Relaxed point defects in PbAgRu2O7 (Imma)

Each is one defect in a periodic cell, named by the atoms that it adds and removes. Nearby atoms may have rearranged, and its site needn't be the most stable one. Unless it was free, the lattice is the bulk crystal's, which may come from another functional.

One O vacancy (Ag8O55Pb8Ru16, net moment 0.9 μB), relaxed in r2SCAN:
87
Lattice="0 0 10.1543 7.1516 7.2755 0 -7.1579 7.2817 0" pbc="T T T"
Pb 0.023 3.665 0.026
Pb -0.028 7.253 0.026
Pb 7.139 7.283 0.004
Pb 0.007 10.91 0.004
O -3.581 9.1 0.683
O 3.573 9.097 0.684
O -2.195 4.079 1.248
O 2.19 6.839 1.248
O -4.992 6.859 1.249
O -2.17 11.341 1.249
O 2.149 4.035 1.253
O -2.154 6.883 1.253
O 5.025 6.892 1.253
O 2.122 11.301 1.253
O -0.003 1.922 1.39
O -0.002 8.996 1.39
O -0.002 5.459 1.792
O -0.006 12.738 1.751
Ag -1.806 1.841 2.521
Ag 1.807 1.846 2.519
Ru -5.37 5.465 2.538
Ru -1.802 5.456 2.545
Ru 1.798 5.462 2.545
Ag -1.812 9.072 2.519
Ag 1.802 9.077 2.521
Ru -1.793 12.735 2.538
O -3.585 5.459 3.294
O 3.581 5.459 3.294
O -3.581 9.1 3.692
O 3.573 9.097 3.685
O -1.419 4.074 3.831
O 1.415 4.093 3.845
O -1.42 6.825 3.845
O 1.414 6.844 3.831
O 5.725 6.841 3.835
O -5.761 6.855 3.812
O -1.402 11.344 3.812
O 1.422 11.353 3.835
O -0.01 1.822 4.461
O 0.005 9.096 4.461
Ru 0.001 0.002 5.067
Pb -3.586 3.648 5.098
Ru -0.006 3.635 5.069
Pb 3.558 3.642 5.106
Pb -3.562 7.276 5.106
Ru 0.001 7.283 5.069
Pb 3.582 7.27 5.098
Ru -0.006 10.916 5.067
O -0.002 5.459 5.849
O -0.006 12.738 5.774
O -1.443 3.228 6.309
O 1.451 3.251 6.32
O -5.724 7.712 6.302
O -1.456 7.666 6.32
O 1.439 7.69 6.309
O 5.699 7.677 6.321
O -1.439 10.488 6.302
O 1.448 10.516 6.321
O -3.652 5.463 6.451
O 3.647 5.455 6.451
O -3.581 9.1 6.8
O 3.573 9.097 6.796
Ru -1.793 1.827 7.605
Ru 1.788 1.821 7.604
Ag -1.653 5.464 7.648
Ag 1.649 5.454 7.648
Ru -1.792 9.097 7.604
Ru 1.788 9.091 7.605
Ag -1.768 12.746 7.592
Ag 1.757 12.73 7.592
O 0 1.814 8.305
O -0.005 9.104 8.305
O -0.006 12.738 8.733
O -2.225 3.224 8.852
O 2.187 3.228 8.865
O -4.988 7.727 8.897
O -2.192 7.69 8.865
O 2.22 7.694 8.852
O 5.009 7.724 8.911
O -2.174 10.473 8.897
O 2.138 10.47 8.911
O -3.605 5.464 9.525
O 3.6 5.454 9.525
Ru -3.593 7.277 10.142
Ru 3.584 7.274 10.143
Ru -3.569 10.922 10.142
Ru 3.563 10.92 10.143
